Relaxed structures from a DFT study of these cases:
- an O vacancy with added S near the interface of amorphous HfO2 on amorphous In3GaZn2O8
- an O vacancy near the interface of amorphous HfO2 on amorphous In3GaZn2O8

They can include metastable forms and reference structures, such as a clean host or a free molecule. Learned potentials proposed many of the starting structures, and made any amorphous part.

A periodic cell (Ga10Hf40In30O159SZn20), relaxed in r2SCAN:
260
Lattice="11 0 0 0 11 0 0 0 26.6804" pbc="T T T"
O 4.341 5.74 0.332
In 1.722 9.248 0.263
O 5.069 0 0.513
Ga 0.833 4.082 0.744
O 3.469 8.256 0.731
O 10.501 5.389 0.906
In 9.618 1.832 0.954
Zn 5.071 1.867 1.083
O 0.4 7.78 1.125
O 7 5.292 1.426
Zn 6.9 7.381 1.424
O 7.414 9.652 1.481
O 8.847 7.333 1.581
In 9.609 9.383 1.79
O 0.58 2.612 1.912
O 0.697 10.209 1.898
In 1.874 0.951 1.996
O 1.938 5.048 1.98
In 4.864 9.499 1.96
In 3.655 6.5 2.117
Zn 7.219 0.412 2.288
In 8.879 5.252 2.336
O 3.57 2.152 2.412
Ga 0.728 6.45 2.403
O 9.232 0.399 2.474
O 6.422 2.266 2.516
Zn 5.924 4.11 2.459
O 9.137 3.188 2.757
O 5.384 7.601 2.757
O 3.129 10.406 2.929
Zn 3.028 3.789 3.287
O 2.108 7.331 3.297
O 4.598 5.012 3.468
O 5.787 10.7 3.539
O 10.503 5.907 3.659
In 1.533 9.244 3.693
Zn 4.251 0.853 3.825
O 10.262 9.077 3.878
Zn 7.748 2.436 3.975
In 10.998 3.379 3.974
O 0.702 1.261 4.235
O 7.882 5.606 4.233
In 9.947 0.119 4.502
In 5.778 6.573 4.659
In 9.239 7.364 4.66
O 1.861 3.932 4.784
O 8.009 0.687 4.94
O 7.288 8.091 4.853
In 6.649 9.937 5.319
O 3.515 1.347 5.481
O 9.789 3.647 5.623
O 3.847 6.917 5.648
O 7.049 3.091 5.688
O 1.859 9.311 5.744
Ga 8.081 4.648 5.859
In 1.554 1.141 6.201
In 2.632 5.264 6.195
O 4.753 9.712 6.316
O 6.319 5.517 6.37
O 10.671 0.026 6.491
O 9.894 7.935 6.537
Ga 3.366 8.472 6.502
Ga 4.271 0.413 6.897
Zn 5.501 3.582 6.888
In 7.632 1.415 6.963
Zn 0.329 9.151 6.958
O 7.474 10.34 7.202
O 5.576 1.564 7.427
O 8.831 5.309 7.441
O 1.025 5.554 7.422
O 3.83 4.246 7.504
In 10.614 3.982 7.622
O 2.743 0.29 7.888
O 0.876 2.251 7.882
Ga 9.142 7.054 7.926
O 9.1 2.317 8.064
Zn 6.356 6.066 8.182
O 2.861 8.086 8.234
In 10.335 0.56 8.527
O 7.54 7.557 8.75
O 6.34 4.079 8.796
O 0.516 9.748 8.826
Zn 1.496 6.729 8.934
In 7.043 9.685 9.109
O 10.437 7.039 9.248
Zn 2.18 1.89 9.296
Zn 5.44 1.282 9.449
In 2.654 9.764 9.512
In 4.306 4.455 9.567
O 4.982 10.338 9.598
O 7.311 1.151 9.692
In 8.053 3.369 9.691
O 10.122 4.259 9.734
O 9.075 10.014 9.722
O 4.013 2.427 9.862
O 5.294 6.416 9.852
O 2.642 5.672 10.214
Ga 10.534 8.805 10.24
O 10.511 1.138 10.477
O 2.351 0.429 10.724
Ga 9.864 5.921 10.723
O 1.346 8.037 10.686
In 7.043 7.065 11.003
O 1.709 2.968 11.13
O 8.074 5.276 11.081
In 8.588 0.563 11.243
In 3.796 7.153 11.155
O 6.677 9.091 11.21
O 9.204 7.661 11.325
In 10.685 2.997 11.464
O 8.617 2.706 11.637
O 3.565 9.113 11.637
Ga 5.154 10.105 11.578
Zn 0.819 0.362 11.859
In 3.552 1.926 11.907
O 4.005 4.125 12.028
In 2.003 4.804 12.089
O 10.826 9.694 12.077
O 5.388 0.864 12.197
O 10.865 5.229 12.166
O 5.455 6.703 12.584
Zn 8.296 4.298 12.788
In 1.362 8.343 12.767
O 10.836 1.523 13.107
In 9.149 8.804 13.093
O 8.154 10.76 13.085
O 2.605 6.587 13.186
Ga 4.997 5.028 13.259
O 2.587 0.996 13.555
S 6.462 3.37 13.551
O 5.244 9.902 13.708
O 10.736 7.502 13.871
O 1.247 3.93 13.962
Zn 5.894 8.079 13.982
O 7.746 7.713 14.073
Hf 6.311 0.555 14.245
Zn 3.377 10.367 14.306
O 9.198 4.681 14.423
Hf 0.007 5.602 14.398
Zn 9.71 0.721 14.562
Hf 1.14 2.03 14.689
O 2.237 8.757 14.663
O 4.355 5.271 14.99
O 5.04 1.892 15.307
Hf 3.144 7.011 15.347
O 8.021 0.609 15.391
O 0.414 10.936 15.359
O 10.365 2.453 15.606
Zn 8.287 6.693 15.559
O 4.91 7.965 15.67
O 1.516 5.908 15.848
Hf 5.679 3.877 15.96
O 5.882 10.758 16.218
O 2.374 2.272 16.284
O 10.016 5.963 16.27
O 3.087 10.623 16.266
Hf 9.223 3.873 16.431
O 6.893 5.454 16.366
O 7.39 2.866 16.547
Hf 1.293 9.738 16.656
Hf 4.248 1.056 16.968
O 7.638 7.937 17.05
Hf 5.816 8.938 17.203
Hf 7.747 0.944 17.339
O 2.496 7.832 17.29
O 10.786 8.297 17.379
O 4.448 3.5 17.46
O 0.143 4.107 17.584
Hf 0.648 6.417 17.667
O 9.445 10.7 17.66
Hf 2.048 3.317 17.927
O 9.246 2.101 18.239
O 8.639 4.695 18.212
Hf 7.079 6.035 18.341
Hf 9.027 8.822 18.344
O 5.912 1.288 18.365
O 5.289 7.414 18.445
O 4.464 9.959 18.502
O 1.263 10.689 18.458
O 7.206 10.021 18.554
O 3.337 1.848 18.729
O 2.163 5.205 18.738
Hf 10.473 0.585 19.221
O 0.891 2.158 19.156
O 5.981 4.808 19.312
Hf 10.056 3.694 19.428
Hf 3.575 8.171 19.356
Hf 5.207 3.007 19.489
O 10.669 5.885 19.51
O 8.33 7.206 19.503
O 1.465 7.735 19.744
O 9.997 9.499 20.001
Hf 2.471 0.681 20.143
Hf 5.894 10.723 20.059
O 6.807 2.457 20.537
Hf 1.513 5.794 20.648
O 9.803 1.957 20.704
O 8.7 4.51 20.723
O 3.609 6.613 20.666
O 2.696 9.714 20.74
O 4.503 1.054 20.77
O 5.064 9.063 20.904
O 0.606 0.193 21.019
O 4.246 3.712 21.148
O 0.464 4.01 21.058
Hf 9.283 6.351 21.14
Hf 0.679 9.08 21.2
O 7.319 10.679 21.413
O 2.275 1.936 21.755
O 0.086 6.992 21.891
Hf 7.497 3.498 22.012
Hf 0.281 2.158 22.094
O 8.025 7.617 22.103
Hf 4.38 5.516 22.224
O 6.395 5.211 22.38
O 2.249 5.646 22.544
Hf 3.892 9.137 22.592
Hf 4.139 2.16 22.67
Hf 8.196 9.531 22.678
O 1.95 8.572 22.829
O 10.21 9.404 22.806
O 4.173 0.033 23.127
O 8.84 5.354 23.084
O 6.183 2.374 23.27
O 8.909 2.605 23.283
O 4.794 7.377 23.278
O 4.028 4.067 23.631
O 0.59 0.677 23.734
O 0.435 3.259 23.826
Hf 7.251 6.589 23.807
Hf 1.343 6.874 23.834
O 7.26 8.65 24.275
O 8.608 10.919 24.265
O 3.214 1.845 24.573
Hf 9.724 4.207 24.55
Hf 7.519 1.705 24.684
Hf 10.501 10.251 24.7
O 6.125 0.19 24.921
O 10.922 5.911 24.905
O 3.731 9.197 24.868
O 5.75 5.794 25.001
O 2.795 6.308 25.06
O 0.576 8.504 25.246
Hf 4.119 0.118 25.267
Hf 1.169 1.893 25.276
O 8.042 3.51 25.494
O 8.397 6.267 25.494
Hf 3.859 4.311 25.603
Hf 4.479 7.381 25.6
Hf 7.27 9.895 26.086
O 10.838 0.566 26.211
O 10.595 3.121 26.203
O 9.279 9.148 26.222
O 2.166 3.51 26.285
Zn 6.755 4.684 26.304
O 5.294 3.143 26.356
Hf 10.022 7.113 26.357
O 2.38 0.31 26.512
O 7.919 0.964 26.647
O 6.034 8.289 26.567

A periodic cell (Ga10Hf40In30O159SZn20, charge +1, net moment 1 μB), relaxed in r2SCAN:
260
Lattice="11 0 0 0 11 0 0 0 26.6804" pbc="T T T"
O 4.339 5.731 0.336
In 1.727 9.244 0.27
O 5.079 10.989 0.517
Ga 0.834 4.075 0.746
O 3.471 8.248 0.739
O 10.507 5.385 0.905
In 9.624 1.821 0.956
Zn 5.081 1.859 1.075
O 0.405 7.775 1.13
O 6.998 5.286 1.432
Zn 6.91 7.379 1.428
O 7.426 9.64 1.486
O 8.857 7.328 1.59
In 9.626 9.377 1.798
O 0.584 2.604 1.91
O 0.715 10.196 1.917
In 1.88 0.942 2.003
O 1.941 5.034 1.991
In 4.871 9.489 1.966
In 3.664 6.489 2.124
Zn 7.231 0.401 2.283
In 8.884 5.248 2.329
O 3.576 2.147 2.399
Ga 0.739 6.445 2.405
O 9.246 0.391 2.481
O 6.417 2.252 2.523
Zn 5.928 4.099 2.466
O 9.143 3.184 2.753
O 5.394 7.591 2.765
O 3.146 10.401 2.944
Zn 3.031 3.776 3.284
O 2.121 7.313 3.311
O 4.601 5 3.48
O 5.807 10.687 3.545
O 10.52 5.887 3.662
In 1.567 9.23 3.72
Zn 4.283 0.861 3.801
O 10.291 9.071 3.89
Zn 7.766 2.41 3.957
In 0 3.388 3.958
O 0.715 1.269 4.235
O 7.904 5.606 4.229
In 9.979 0.109 4.511
In 5.801 6.564 4.653
In 9.264 7.358 4.66
O 1.87 3.885 4.801
O 8.04 0.673 4.94
O 7.311 8.078 4.875
In 6.672 9.927 5.32
O 3.548 1.361 5.459
O 9.817 3.654 5.632
O 7.085 3.078 5.667
O 3.884 6.897 5.682
Ga 8.111 4.641 5.845
O 1.901 9.245 5.778
In 1.583 1.239 6.188
In 2.649 5.252 6.168
O 4.781 9.706 6.341
O 6.34 5.49 6.353
O 10.734 0.041 6.505
O 9.926 7.951 6.534
Ga 3.413 8.445 6.545
Zn 5.523 3.568 6.814
Ga 4.296 0.421 6.866
In 7.664 1.413 6.949
Zn 0.362 9.163 6.963
O 7.509 10.341 7.198
O 5.604 1.559 7.42
O 3.837 4.176 7.446
O 8.844 5.329 7.434
O 1.065 5.554 7.43
In 10.626 3.996 7.625
O 2.77 0.347 7.869
O 0.898 2.284 7.899
Ga 9.164 7.079 7.916
O 9.124 2.306 8.068
Zn 6.448 6.056 8.152
O 2.96 8.072 8.316
In 10.377 0.554 8.535
O 6.386 4.056 8.75
O 7.568 7.577 8.746
Zn 1.517 6.706 8.938
O 0.583 9.724 8.859
In 7.073 9.712 9.102
O 10.453 7.036 9.242
Zn 2.21 1.951 9.301
Zn 5.456 1.309 9.431
In 4.374 4.45 9.464
In 2.718 9.849 9.461
O 4.984 10.372 9.603
O 7.325 1.124 9.697
In 8.076 3.346 9.683
O 10.138 4.244 9.74
O 9.124 10.004 9.715
O 5.346 6.399 9.801
O 4.049 2.464 9.915
O 2.728 5.587 10.2
Ga 10.574 8.78 10.242
O 10.514 1.143 10.488
O 2.358 0.467 10.71
Ga 9.874 5.915 10.71
O 1.382 7.864 10.708
In 3.799 7.234 10.938
O 8.078 5.283 11.036
In 7.061 7.089 10.995
O 1.718 2.969 11.148
In 8.6 0.539 11.244
O 6.689 9.125 11.186
O 9.221 7.654 11.325
In 10.675 2.989 11.489
O 3.549 9.144 11.599
Ga 5.163 10.126 11.577
O 8.589 2.702 11.664
Zn 0.834 0.347 11.861
In 3.547 1.898 11.934
In 1.998 4.801 12.057
O 10.919 9.638 12.055
O 5.419 0.89 12.222
O 10.861 5.204 12.161
O 4.038 4.035 12.251
O 5.447 6.829 12.524
Zn 8.222 4.317 12.738
In 1.453 8.272 12.747
O 10.834 1.508 13.101
O 2.811 6.489 13.146
In 9.223 8.78 13.098
O 8.224 10.731 13.093
Ga 4.632 5.396 13.343
S 6.252 3.557 13.421
O 2.556 0.968 13.556
O 5.221 9.921 13.696
O 10.805 7.444 13.833
O 1.227 3.93 13.954
Zn 5.923 8.133 13.968
O 7.77 7.733 14.061
Hf 6.291 0.554 14.263
Zn 3.358 10.364 14.328
O 9.079 4.669 14.389
Hf 10.954 5.548 14.395
Zn 9.686 0.704 14.533
O 2.246 8.729 14.645
Hf 1.116 2.025 14.693
O 4.292 5.343 15.148
O 5.021 1.897 15.272
O 8.004 0.591 15.387
O 0.385 10.949 15.37
Hf 3.12 7.089 15.507
O 10.339 2.483 15.576
Zn 8.223 6.684 15.551
O 4.928 8.009 15.657
O 1.46 5.938 15.826
Hf 5.618 3.887 15.944
O 9.955 5.929 16.241
O 5.849 10.769 16.212
O 2.357 2.281 16.279
O 3.046 10.624 16.277
Hf 9.159 3.861 16.43
O 6.862 5.438 16.368
O 7.345 2.851 16.456
Hf 1.239 9.765 16.694
Hf 4.226 1.061 16.967
O 7.619 7.932 17.055
Hf 5.807 8.948 17.221
Hf 7.728 0.933 17.335
O 2.487 7.866 17.325
O 10.761 8.277 17.375
O 4.438 3.481 17.454
O 0.109 4.113 17.576
Hf 0.58 6.372 17.656
O 9.434 10.696 17.661
Hf 2.013 3.313 17.93
O 9.202 2.111 18.215
O 8.601 4.688 18.207
Hf 7.048 6.038 18.347
O 5.897 1.297 18.355
O 5.263 7.419 18.439
Hf 9.008 8.817 18.354
O 4.454 9.974 18.505
O 7.193 10.034 18.547
O 1.229 10.698 18.472
O 3.308 1.845 18.725
O 2.127 5.211 18.714
O 0.852 2.163 19.148
Hf 10.437 0.588 19.238
O 5.949 4.81 19.312
Hf 10.025 3.697 19.43
Hf 3.569 8.188 19.399
Hf 5.189 3.007 19.499
O 10.64 5.888 19.506
O 8.305 7.204 19.505
O 1.461 7.748 19.771
O 9.979 9.501 20.004
Hf 5.874 10.735 20.066
Hf 2.447 0.694 20.161
O 6.789 2.452 20.538
Hf 1.497 5.803 20.649
O 9.77 1.967 20.697
O 8.671 4.515 20.716
O 3.6 6.599 20.657
O 4.482 1.06 20.771
O 2.676 9.735 20.756
O 5.037 9.065 20.901
O 0.576 0.204 21.023
O 0.438 4.015 21.051
O 4.228 3.71 21.152
Hf 9.264 6.351 21.153
Hf 0.662 9.084 21.216
O 7.3 10.668 21.414
O 2.251 1.944 21.766
O 0.072 6.989 21.889
Hf 7.487 3.493 22.017
Hf 0.251 2.165 22.105
O 8.009 7.618 22.108
Hf 4.372 5.516 22.229
O 6.386 5.205 22.385
O 2.238 5.648 22.539
Hf 3.878 9.142 22.614
Hf 4.127 2.165 22.68
Hf 8.182 9.531 22.69
O 1.939 8.573 22.837
O 10.197 9.398 22.813
O 4.166 0.038 23.133
O 8.833 5.351 23.083
O 6.176 2.37 23.27
O 8.911 2.602 23.279
O 4.782 7.377 23.276
O 4.019 4.068 23.634
O 0.575 0.68 23.736
O 0.431 3.263 23.829
Hf 7.246 6.584 23.815
Hf 1.34 6.87 23.843
O 7.252 8.645 24.284
O 8.603 10.918 24.272
O 3.209 1.846 24.58
Hf 9.719 4.207 24.557
Hf 7.513 1.701 24.69
Hf 10.496 10.245 24.709
O 6.124 0.188 24.925
O 10.919 5.909 24.907
O 3.732 9.196 24.872
O 5.745 5.793 25.005
O 2.793 6.304 25.062
Hf 4.118 0.119 25.275
Hf 1.165 1.89 25.278
O 0.576 8.499 25.252
O 8.035 3.509 25.49
O 8.398 6.26 25.498
Hf 3.856 4.305 25.607
Hf 4.477 7.378 25.609
Hf 7.268 9.891 26.094
O 10.842 0.556 26.22
O 10.59 3.113 26.203
O 9.279 9.143 26.226
O 5.296 3.135 26.349
O 2.161 3.508 26.284
Zn 6.751 4.681 26.309
Hf 10.025 7.111 26.361
O 2.383 0.306 26.518
O 6.033 8.284 26.577
O 7.916 0.962 26.654

A periodic cell (Ga10Hf40In30O159SZn20, charge +2), relaxed in r2SCAN:
260
Lattice="11 0 0 0 11 0 0 0 26.6804" pbc="T T T"
O 7.899 0.948 0.006
O 4.341 5.738 0.339
In 1.715 9.247 0.263
O 5.063 0.009 0.525
Ga 0.835 4.085 0.744
O 3.461 8.255 0.735
O 10.499 5.391 0.911
In 9.626 1.833 0.956
Zn 5.038 1.881 1.074
O 0.385 7.789 1.137
O 6.998 5.311 1.43
Zn 6.907 7.399 1.439
O 7.417 9.625 1.484
O 8.846 7.335 1.606
In 9.627 9.381 1.788
O 0.575 2.616 1.916
O 0.702 10.214 1.908
In 1.874 0.955 1.995
O 1.934 5.051 1.986
In 4.842 9.499 1.96
In 3.651 6.503 2.12
Zn 7.199 0.431 2.176
In 8.876 5.245 2.34
O 3.562 2.161 2.413
Zn 5.912 4.119 2.436
Ga 0.724 6.452 2.409
O 9.209 0.393 2.469
O 6.408 2.271 2.512
O 9.13 3.184 2.774
O 5.384 7.608 2.763
O 3.132 10.415 2.945
Zn 3.022 3.796 3.288
O 2.105 7.329 3.309
O 4.599 5.013 3.476
O 5.806 10.717 3.504
O 10.499 5.9 3.664
In 1.538 9.246 3.7
Zn 4.266 0.865 3.813
O 10.264 9.085 3.884
Zn 7.725 2.408 3.963
In 0 3.385 3.968
O 0.696 1.268 4.236
O 7.882 5.609 4.247
In 9.946 0.124 4.496
In 5.781 6.569 4.652
In 9.24 7.373 4.651
O 1.861 3.933 4.794
O 7.283 8.08 4.896
O 8.012 0.692 4.954
In 6.651 9.945 5.293
O 3.527 1.37 5.47
O 9.814 3.658 5.64
O 7.077 3.089 5.703
O 3.864 6.925 5.658
O 1.87 9.327 5.753
Ga 8.12 4.641 5.851
In 1.562 1.148 6.187
In 2.649 5.274 6.174
O 4.758 9.734 6.302
O 6.302 5.483 6.375
O 10.674 0.038 6.496
O 9.916 7.928 6.53
Ga 3.378 8.485 6.501
Ga 4.286 0.435 6.878
Zn 5.53 3.594 6.858
In 7.66 1.407 6.973
Zn 0.33 9.164 6.952
O 7.451 10.344 7.199
O 5.587 1.598 7.42
O 8.826 5.313 7.448
O 3.858 4.237 7.481
O 1.072 5.542 7.455
In 10.632 3.985 7.63
O 2.765 0.314 7.886
O 0.891 2.254 7.887
Ga 9.154 7.061 7.918
O 9.123 2.316 8.079
Zn 6.385 6.072 8.18
O 2.886 8.088 8.24
In 10.373 0.571 8.539
O 7.553 7.562 8.749
O 6.351 4.086 8.788
O 0.54 9.752 8.832
Zn 1.515 6.734 8.953
In 7.054 9.69 9.104
O 10.449 7.043 9.239
Zn 2.21 1.895 9.275
Zn 5.453 1.3 9.438
In 4.328 4.464 9.548
In 2.681 9.777 9.493
O 4.994 10.364 9.604
O 7.321 1.171 9.697
In 8.063 3.379 9.68
O 10.132 4.263 9.737
O 9.09 10.031 9.719
O 5.312 6.418 9.85
O 4.026 2.443 9.871
O 2.668 5.652 10.229
Ga 10.55 8.814 10.234
O 10.532 1.141 10.512
O 2.346 0.441 10.702
Ga 9.882 5.934 10.717
O 1.351 7.997 10.681
In 7.059 7.081 11.002
O 1.723 2.966 11.149
O 8.089 5.287 11.08
In 3.808 7.165 11.14
In 8.591 0.559 11.244
O 6.69 9.11 11.205
O 9.223 7.675 11.317
In 10.695 3.016 11.468
O 8.619 2.714 11.637
O 3.562 9.127 11.608
Ga 5.161 10.114 11.578
Zn 0.857 0.391 11.898
In 3.559 1.926 11.906
O 4.022 4.099 12.086
In 2.019 4.801 12.113
O 10.868 9.7 12.075
O 5.393 0.878 12.22
O 10.864 5.219 12.167
O 5.47 6.723 12.576
Zn 8.317 4.307 12.765
In 1.372 8.319 12.761
O 10.802 1.527 13.116
In 9.177 8.801 13.095
O 8.185 10.762 13.095
O 2.642 6.582 13.175
Ga 4.989 5.079 13.278
O 2.52 0.945 13.498
S 6.468 3.379 13.527
O 5.234 9.898 13.69
O 10.744 7.479 13.86
O 1.225 3.911 13.964
Zn 5.906 8.087 13.988
O 7.757 7.713 14.059
Hf 6.304 0.539 14.264
Zn 3.365 10.351 14.304
O 9.168 4.639 14.417
Hf 10.989 5.583 14.407
Zn 9.683 0.699 14.555
Hf 1.133 2.005 14.702
O 2.228 8.75 14.655
O 4.36 5.276 15.006
O 5.028 1.901 15.267
O 8.009 0.573 15.41
Hf 3.134 7.022 15.362
O 0.399 10.945 15.359
O 10.335 2.441 15.587
Zn 8.274 6.717 15.569
O 4.905 7.971 15.661
O 1.499 5.906 15.835
Hf 5.666 3.88 15.971
O 5.845 10.76 16.203
O 2.367 2.279 16.27
O 9.991 5.952 16.258
O 3.064 10.637 16.25
O 6.905 5.439 16.363
O 7.374 2.85 16.527
Hf 9.188 3.872 16.453
Hf 1.279 9.735 16.669
Hf 4.238 1.062 16.959
O 7.623 7.938 17.051
Hf 5.799 8.941 17.208
O 2.477 7.838 17.275
Hf 7.742 0.934 17.356
O 10.771 8.291 17.373
O 4.439 3.485 17.453
O 0.129 4.095 17.565
Hf 0.641 6.416 17.666
O 9.44 10.701 17.671
Hf 2.036 3.315 17.927
O 9.242 2.112 18.219
O 8.625 4.695 18.221
Hf 7.054 6.052 18.344
O 5.901 1.283 18.357
O 5.28 7.406 18.438
Hf 9.018 8.82 18.351
O 4.452 9.954 18.494
O 7.194 10.024 18.541
O 1.254 10.686 18.456
O 3.325 1.836 18.718
O 2.149 5.2 18.726
Hf 10.468 0.581 19.231
O 0.881 2.157 19.151
O 5.977 4.793 19.292
Hf 10.06 3.692 19.438
Hf 3.569 8.169 19.378
Hf 5.197 2.993 19.496
O 10.66 5.877 19.498
O 8.318 7.201 19.502
O 1.462 7.729 19.736
O 9.992 9.494 20.001
Hf 2.467 0.677 20.147
Hf 5.881 10.713 20.062
O 6.803 2.453 20.534
O 9.797 1.957 20.7
O 8.698 4.502 20.725
Hf 1.509 5.79 20.651
O 3.603 6.597 20.66
O 2.687 9.71 20.742
O 4.497 1.051 20.766
O 5.047 9.052 20.896
O 0.6 0.19 21.018
O 4.243 3.707 21.149
O 0.463 4.006 21.054
Hf 9.274 6.347 21.145
Hf 0.671 9.074 21.205
O 7.312 10.668 21.405
O 2.27 1.931 21.756
O 0.081 6.986 21.882
Hf 7.494 3.492 22.016
Hf 0.279 2.151 22.101
O 8.021 7.616 22.105
Hf 4.376 5.511 22.231
O 6.392 5.205 22.378
O 2.244 5.643 22.545
Hf 3.883 9.134 22.603
Hf 4.134 2.157 22.677
Hf 8.19 9.53 22.68
O 1.943 8.566 22.831
O 10.203 9.405 22.808
O 4.173 0.03 23.129
O 8.834 5.348 23.087
O 6.182 2.368 23.275
O 8.899 2.599 23.293
O 4.788 7.373 23.277
O 4.024 4.062 23.634
O 0.585 0.675 23.736
O 0.431 3.255 23.827
Hf 7.246 6.582 23.805
Hf 1.341 6.868 23.84
O 7.252 8.644 24.274
O 8.597 10.914 24.282
O 3.212 1.84 24.577
Hf 9.722 4.198 24.554
Hf 7.506 1.706 24.696
Hf 10.498 10.247 24.703
O 6.122 0.185 24.93
O 10.917 5.906 24.907
O 3.728 9.193 24.87
O 5.745 5.792 25.001
O 2.794 6.302 25.065
O 0.572 8.497 25.249
Hf 4.114 0.114 25.271
Hf 1.168 1.891 25.279
O 8.048 3.497 25.517
O 8.39 6.263 25.5
Hf 3.859 4.31 25.606
Hf 4.475 7.377 25.603
Hf 7.272 9.876 26.066
O 10.832 0.564 26.216
O 10.599 3.12 26.206
O 9.278 9.14 26.226
O 2.169 3.504 26.292
Zn 6.766 4.697 26.303
O 5.304 3.148 26.354
Hf 10.022 7.105 26.355
O 2.376 0.307 26.517
O 6.032 8.29 26.574
